Relaxed crystal structures

TmAgTe2 (R3m), relaxed in r2SCAN+rVV10:
{"group": "R3m", "cell": {"a": 4.367, "c": 22.472}, "sites": [["Tm", "3a", 0, 0, 0], ["Ag", "3a", 0, 0, 0.1408], ["Te", "3a", 0, 0, 0.2618], ["Te", "3a", 0, 0, 0.7484]]}

TmAgTe2 (I-42d), relaxed in r2SCAN+rVV10:
{"group": "I-42d", "cell": {"a": 6.52, "c": 13.442}, "sites": [["Ag", "4a", 0, 0, 0], ["Tm", "4b", 0, 0, 0.5], ["Te", "8d", 0.2383, 0.25, 0.125]]}

LiTmTe2 (I-42d), relaxed in r2SCAN+rVV10:
{"group": "I-42d", "cell": {"a": 6.562, "c": 13.234}, "sites": [["Li", "4a", 0, 0, 0], ["Tm", "4b", 0, 0, 0.5], ["Te", "8d", 0.2375, 0.25, 0.125]]}

TmAgTe2 (P63mc), relaxed in r2SCAN+rVV10:
{"group": "P6_3mc", "cell": {"a": 4.408, "c": 14.629}, "sites": [["Tm", "2b", "1/3", "2/3", 0], ["Te", "2a", 0, 0, 0.1097], ["Ag", "2a", 0, 0, 0.2958], ["Te", "2b", "1/3", "2/3", 0.3793]]}

TmAgTe2 (P2/m), relaxed in r2SCAN+rVV10:
{"group": "P2/m", "cell": {"a": 7.564, "b": 4.395, "c": 7.313, "beta": 89.49}, "sites": [["Tm", "1a", 0, 0, 0], ["Tm", "1e", 0.5, 0.5, 0], ["Te", "2m", 0.3247, 0, 0.2289], ["Te", "2n", 0.159, 0.5, 0.7622], ["Ag", "2m", 0.3353, 0, 0.6083]]}

TmAgTe2 (I41/amd), relaxed in r2SCAN+rVV10:
{"group": "I4_1/amd", "origin": 2, "cell": {"a": 6.037, "c": 12.413}, "sites": [["Ag", "4a", 0, 0.75, 0.125], ["Tm", "4b", 0, 0.25, 0.375], ["Te", "8e", 0, 0.25, 0.1308]]}

TmAgTe2 (Pmc21), relaxed in r2SCAN+rVV10:
{"group": "Pmc2_1", "cell": {"a": 4.83, "b": 8.453, "c": 6.376}, "sites": [["Tm", "2a", 0, 0.1816, 0], ["Te", "2a", 0, 0.8334, 1.0193], ["Te", "2b", 0.5, 0.3613, 1.0823], ["Ag", "2b", 0.5, 0.7074, 0.1623]]}
